Relaxed surfaces of AlGeW6 (Pmma)

Miller indices refer to the conventional cell with roughly a = 4.5 Å, b = 4.5 Å, c = 12.2 Å. A slab's termination, or an adsorbate's site, needn't be the most stable one. Unless it was free, the lattice is the bulk crystal's, which may come from another functional.

A (001) slab with H added as an adsorbate (Al4Ge4HW24), relaxed in r2SCAN with the first 20 atoms held:
33
Lattice="4.5248 4.5382 0 -4.5248 4.5382 0 0 0 25.4048" pbc="T T F"
Al 0 1.135 6.224
Ge -2.262 3.404 6.186
Ge 2.262 3.404 6.186
Al 0 5.673 6.224
W 0 3.404 7.592
W -2.262 5.673 7.592
W 2.262 5.673 7.592
W 0 7.942 7.592
W 0 1.135 9.087
W -2.262 3.404 9.077
W 2.262 3.404 9.077
W 0 5.673 9.087
W 0 3.404 10.703
W -2.262 5.673 10.71
W 2.262 5.673 10.71
W 0 7.942 10.703
W 0 1.135 12.202
W -2.262 3.404 12.195
W 2.262 3.404 12.195
W 0 5.673 12.202
W 0 3.404 13.842
W -2.262 5.673 13.814
W 2.263 5.673 13.814
W 0 7.942 13.806
W 0 1.138 15.306
W -2.261 3.404 15.305
W 2.261 3.404 15.307
W 0 5.669 15.306
Ge -2.262 5.672 16.649
Ge 2.263 5.673 16.649
Al 0 7.942 16.65
Al -0.002 3.404 16.924
H -0.004 3.404 18.506

A (001) slab with H added as an adsorbate (Al4Ge4HW24), relaxed in r2SCAN with the first 20 atoms held:
33
Lattice="4.5248 4.5382 0 -4.5248 4.5382 0 0 0 25.4048" pbc="T T F"
Al 0 1.135 6.224
Ge -2.262 3.404 6.186
Ge 2.262 3.404 6.186
Al 0 5.673 6.224
W 0 3.404 7.592
W -2.262 5.673 7.592
W 2.262 5.673 7.592
W 0 7.942 7.592
W 0 1.135 9.087
W -2.262 3.404 9.077
W 2.262 3.404 9.077
W 0 5.673 9.087
W 0 3.404 10.703
W -2.262 5.673 10.71
W 2.262 5.673 10.71
W 0 7.942 10.703
W 0 1.135 12.202
W -2.262 3.404 12.195
W 2.262 3.404 12.195
W 0 5.673 12.202
W 0 3.404 13.818
W -2.262 5.673 13.817
W 2.262 5.673 13.821
W 0 7.942 13.818
W 0.014 1.135 15.316
W -2.262 3.417 15.312
W 2.262 3.39 15.312
W -0.014 5.673 15.316
Al 0 3.404 16.671
Ge 2.262 5.673 16.697
Al 0 7.942 16.671
Ge -2.262 5.673 16.818
H -2.262 5.673 18.355
